Relaxed structures from a DFT study of the aqueous equilibrium [Ti(OH)4(H2O)2] + C5H8O2 ⇌ [Ti(C5H7O2)(OH)3(H2O)] + 2 H2O; ligand, in any protonation state: acetylacetonate

They can include metastable forms and fragments. Learned potentials proposed many of the starting structures.

A dissolved species (5 C, 10 H, 5 O and 1 Ti atoms, singlet), relaxed in B3LYP-D4 in a continuum of water:
21
pbc="F F F"
Ti 1.069 -1.697 0.192
C -0.226 1.849 2.333
C -0.131 0.945 1.143
O 0.564 -0.132 1.316
C -0.76 1.263 -0.062
C -0.681 0.422 -1.185
C -1.361 0.776 -2.472
O -0.028 -0.68 -1.166
H -0.681 1.297 3.172
H -0.817 2.749 2.121
H 0.79 2.139 2.65
H -1.328 2.188 -0.133
H -0.606 0.835 -3.274
H -2.061 -0.031 -2.745
H -1.902 1.728 -2.406
O 1.992 -2.289 1.665
O 2.477 -1.693 -0.992
O -0.044 -3.146 -0.011
H 2.069 -1.879 2.54
H 2.319 -1.461 -1.922
H -0.654 -3.182 -0.766

A dissolved species (5 C, 12 H, 6 O and 1 Ti atoms, singlet), relaxed in B3LYP-D4 in a continuum of water:
24
pbc="F F F"
Ti -0.14 -1.337 -1.334
C -1.159 2.77 -0.175
C -0.443 1.455 -0.066
O -0.726 0.583 -0.963
C 0.481 1.226 0.964
C 1.208 0.031 1.081
C 2.233 -0.139 2.164
O 1.054 -0.966 0.289
H -0.869 3.467 0.621
H -2.246 2.593 -0.133
H -0.942 3.22 -1.158
H 0.666 2.021 1.684
H 2.297 0.741 2.816
H 3.217 -0.326 1.702
H 1.983 -1.028 2.764
O 0.315 -3.113 -1.2
O -1.592 -1.735 0.45
O 1.105 -0.823 -2.598
O -1.679 -1.512 -2.364
H 1.015 0.032 -3.047
H -1.48 -1.134 1.205
H 0.515 -3.617 -0.398
H -2.296 -0.775 -2.485
H -2.519 -1.632 0.181

A dissolved species (5 C, 10 H, 5 O and 1 Ti atoms, singlet), relaxed in B3LYP-D4 in a continuum of water:
21
pbc="F F F"
Ti -1.87 -0.415 0.43
C 0.85 0.868 -2.708
C 0.487 0.448 -1.316
O -0.761 0.176 -1.124
C 1.452 0.362 -0.309
C 1.129 -0.045 0.995
C 2.174 -0.147 2.062
O -0.069 -0.35 1.336
H 0.265 1.761 -2.98
H 0.566 0.068 -3.412
H 1.921 1.084 -2.807
H 2.486 0.608 -0.546
H 3.17 0.125 1.692
H 1.898 0.513 2.901
H 2.192 -1.177 2.453
O -3.306 -0.182 -0.687
O -1.955 -2.219 0.763
O -2.551 0.595 1.815
H -3.307 -0.017 -1.642
H -2.716 -2.727 0.439
H -2.053 0.671 2.645

A dissolved species (5 C, 10 H, 5 O and 1 Ti atoms, singlet), relaxed in B3LYP-D4 in a continuum of water:
21
pbc="F F F"
Ti -1.866 -0.041 0.266
C 2.124 -1.432 1.351
C 1.099 -0.709 0.531
O -0.104 -0.73 0.985
C 1.46 -0.048 -0.653
C 0.545 0.673 -1.434
C 0.986 1.398 -2.669
O -0.705 0.764 -1.143
H 3.126 -1.377 0.907
H 1.824 -2.488 1.457
H 2.145 -1 2.365
H 2.502 -0.073 -0.966
H 0.742 2.468 -2.566
H 2.06 1.281 -2.856
H 0.416 1.018 -3.533
O -2.957 1.468 0.454
O -2.639 -1.243 -0.564
O -2.393 -0.575 2.294
H -3.861 1.477 0.105
H -2.834 0.102 2.832
H -1.671 -0.934 2.838

A dissolved species (5 C, 12 H, 6 O and 1 Ti atoms, singlet), relaxed in B3LYP-D4 in a continuum of water:
24
pbc="F F F"
Ti -1.609 0.314 0.714
C 0.78 -1.396 -2.56
C 0.47 -0.951 -1.161
O -0.697 -0.461 -0.967
C 1.434 -1.081 -0.142
C 1.214 -0.696 1.187
C 2.282 -0.875 2.225
O 0.112 -0.176 1.602
H 1.788 -1.819 -2.65
H 0.035 -2.144 -2.877
H 0.681 -0.534 -3.241
H 2.4 -1.511 -0.4
H 2.514 0.102 2.678
H 1.898 -1.522 3.031
H 3.197 -1.314 1.807
O -2.575 -0.945 1.182
O -0.094 2.231 -0.172
O -2.896 1.12 -0.851
O -2.071 1.761 1.836
H 0.01 2.188 -1.135
H -0.477 3.105 -0.005
H -2.611 0.897 -1.754
H -3.015 2.084 -0.839
H -2.769 1.624 2.493

A dissolved species (5 C, 12 H, 6 O and 1 Ti atoms, singlet), relaxed in B3LYP-D4 in a continuum of water:
24
pbc="F F F"
Ti -1.637 0.296 0.772
C 0.65 -1.496 -2.514
C 0.386 -1.014 -1.117
O -0.772 -0.509 -0.903
C 1.377 -1.124 -0.125
C 1.195 -0.705 1.201
C 2.289 -0.865 2.214
O 0.107 -0.17 1.631
H 1.654 -1.922 -2.624
H -0.104 -2.254 -2.783
H 0.527 -0.654 -3.215
H 2.333 -1.567 -0.398
H 2.54 0.122 2.635
H 1.923 -1.489 3.046
H 3.19 -1.321 1.783
O -2.599 -0.954 1.282
O -0.123 2.205 -0.175
O -2.943 1.104 -0.77
O -2.118 1.701 1.937
H -0.57 3.061 -0.264
H 0.159 1.983 -1.076
H -2.637 0.966 -1.682
H -3.156 2.049 -0.696
H -1.67 2.555 1.842

A dissolved species with 12 outer waters (5 C, 36 H, 18 O and 1 Ti atoms, singlet), relaxed in B3LYP-D4 in a continuum of water:
60
pbc="F F F"
Ti 1.195 -0.251 -0.416
C -0.077 3.928 0.44
C 0.682 2.646 0.627
O 0.336 1.665 -0.121
C 1.694 2.561 1.599
C 2.391 1.379 1.893
C 3.409 1.348 2.995
O 2.198 0.271 1.277
H 0.321 4.74 1.06
H -1.135 3.758 0.699
H -0.049 4.219 -0.622
H 1.925 3.452 2.179
H 3.537 2.329 3.471
H 4.374 1.005 2.589
H 3.096 0.611 3.753
O 1.857 -1.915 -0.369
O -0.392 -0.722 1.08
O 2.419 0.548 -1.539
O -0.201 -0.596 -1.676
H 2.239 1.452 -1.912
H -0.349 -0.23 1.941
H 1.766 -2.787 0.098
H -0.865 0.109 -1.798
H -1.301 -0.537 0.72
O -0.4 0.63 3.437
H -0.063 1.523 3.256
H -1.314 0.767 3.733
O -2.015 1.69 -1.553
H -2.537 1.05 -1.022
H -1.226 1.864 -0.991
O 0.469 -0.61 -4.33
H 0.239 -0.725 -3.376
H 1.452 -0.628 -4.324
O -3.386 -3.518 2.681
H -3.11 -3.64 3.602
H -2.544 -3.514 2.158
O 1.451 -4.303 0.804
H 0.501 -4.113 1.004
H 1.877 -4.409 1.668
O -1.112 -3.406 1.147
H -1.439 -3.344 0.218
H -0.794 -2.487 1.305
O -1.908 -2.644 -1.375
H -2.095 -3.098 -2.209
H -1.21 -1.961 -1.575
O 1.843 2.915 -2.755
H 0.987 2.66 -3.187
H 1.605 3.605 -2.117
O -0.456 2.014 -3.967
H -1.094 1.871 -3.239
H -0.135 1.109 -4.193
O -4.574 -1.123 2.113
H -4.476 -0.532 2.875
H -4.159 -1.979 2.395
O 3.251 -0.606 -3.859
H 3.569 -1.506 -3.693
H 3.025 -0.245 -2.964
O -2.904 -0.422 0.063
H -2.844 -1.233 -0.483
H -3.546 -0.633 0.787

A dissolved species with 12 outer waters (5 C, 36 H, 18 O and 1 Ti atoms, singlet), relaxed in B3LYP-D4 in a continuum of water:
60
pbc="F F F"
Ti 0.179 0.166 -0.825
C -0.311 4.455 0.28
C 0.235 3.059 0.359
O -0.268 2.204 -0.453
C 1.239 2.745 1.291
C 1.771 1.458 1.45
C 2.819 1.182 2.486
O 1.405 0.455 0.74
H 0.209 5.144 0.957
H -1.384 4.436 0.535
H -0.231 4.82 -0.756
H 1.605 3.538 1.94
H 3.7 0.733 2.001
H 2.43 0.438 3.199
H 3.115 2.089 3.027
O 0.459 -1.655 -0.886
O -1.264 -0.136 0.787
O 1.509 0.653 -1.996
O -1.321 0.155 -1.991
H 1.637 0.189 -2.866
H -1.032 0.126 1.717
H -0.223 -2.316 -0.609
H -1.896 0.944 -2.062
H -2.2 0.147 0.633
O -0.615 0.428 3.34
H -0.171 -0.442 3.537
H -1.405 0.439 3.899
O -3.853 0.559 0.215
H -3.916 -0.219 -0.377
H -3.649 1.306 -0.387
O 0.488 -2 3.723
H 1.343 -2.167 3.26
H -0.184 -2.559 3.268
O 2.951 -2.452 2.555
H 3.273 -3.327 2.818
H 2.958 -2.465 1.564
O -1.581 -3.403 2.55
H -1.592 -3.426 1.563
H -1.655 -4.33 2.824
O 1.75 -0.696 -4.337
H 0.783 -0.873 -4.463
H 2.005 -0.126 -5.078
O -0.939 -1.152 -4.342
H -1.444 -0.7 -5.034
H -1.129 -0.647 -3.51
O -2.78 2.504 -1.495
H -1.884 2.649 -1.113
H -2.992 3.298 -2.008
O -3.255 -1.663 -1.43
H -2.533 -1.046 -1.723
H -3.706 -1.945 -2.24
O 3.22 2.733 -1.504
H 2.936 3.055 -0.635
H 2.606 1.981 -1.69
O 2.957 -2.409 -0.178
H 3.131 -3.277 -0.572
H 2.04 -2.168 -0.471
O -1.55 -3.379 -0.199
H -2.266 -2.865 -0.654
H -1.524 -4.244 -0.635
